Relaxed crystal structures

Ga7AlSb8 (F-43m), relaxed in r2SCAN+rVV10:
{"group": "F-43m", "cell": {"a": 12.222}, "sites": [["Ga", "4a", 0, 0, 0], ["Ga", "24g", 0.0002, 0.25, 0.25], ["Al", "4b", 0.5, 0.5, 0.5], ["Sb", "16e", 0.3746, 0.3746, 0.3746], ["Sb", "16e", 0.875, 0.875, 0.875]]}

CdIn4Sb4Se (R3m), relaxed in r2SCAN+rVV10:
{"group": "R3m", "cell": {"a": 4.57, "c": 55.59}, "sites": [["Cd", "3a", 0, 0, 0], ["In", "3a", 0, 0, 0.1983], ["In", "3a", 0, 0, 0.3957], ["In", "3a", 0, 0, 0.5997], ["In", "3a", 0, 0, 0.7968], ["Sb", "3a", 0, 0, 0.1473], ["Sb", "3a", 0, 0, 0.5487], ["Sb", "3a", 0, 0, 0.7458], ["Sb", "3a", 0, 0, 0.9501], ["Se", "3a", 0, 0, 0.3484]]}

GaAl4Sb5 (Imm2), relaxed in r2SCAN+rVV10:
{"group": "Imm2", "cell": {"a": 4.35, "b": 21.729, "c": 6.142}, "sites": [["Ga", "2a", 0, 0, 0], ["Al", "4d", 0, 0.1996, 0.0005], ["Al", "4d", 0, 0.4004, 0.0001], ["Sb", "2b", 0, 0.5, 0.7476], ["Sb", "4d", 0, 0.0994, 0.7503], ["Sb", "4d", 0, 0.2999, 0.7506]]}

CdAlSbSe (R3m), relaxed in r2SCAN+rVV10:
{"group": "R3m", "cell": {"a": 4.331, "c": 21.153}, "sites": [["Cd", "3a", 0, 0, 0], ["Al", "3a", 0, 0, 0.4951], ["Sb", "3a", 0, 0, 0.8693], ["Se", "3a", 0, 0, 0.3805]]}

CdGaSbSe (R3m), relaxed in r2SCAN+rVV10:
{"group": "R3m", "cell": {"a": 4.306, "c": 21.24}, "sites": [["Cd", "3a", 0, 0, 0], ["Ga", "3a", 0, 0, 0.4957], ["Sb", "3a", 0, 0, 0.8692], ["Se", "3a", 0, 0, 0.3799]]}

Al2SbP (I-42d), relaxed in r2SCAN+rVV10:
{"group": "I-42d", "cell": {"a": 5.814, "c": 11.541}, "sites": [["Al", "8d", 0.2879, 0.25, 0.125], ["Sb", "4a", 0, 0, 0], ["P", "4b", 0, 0, 0.5]]}

GaAl4Sb5 (I-4), relaxed in r2SCAN+rVV10:
{"group": "I-4", "cell": {"a": 9.718, "c": 6.149}, "sites": [["Ga", "2a", 0, 0, 0], ["Al", "8g", 0.2006, 0.3998, 0.0003], ["Sb", "2c", 0, 0.5, 0.25], ["Sb", "8g", 0.1993, 0.9006, 0.2484]]}
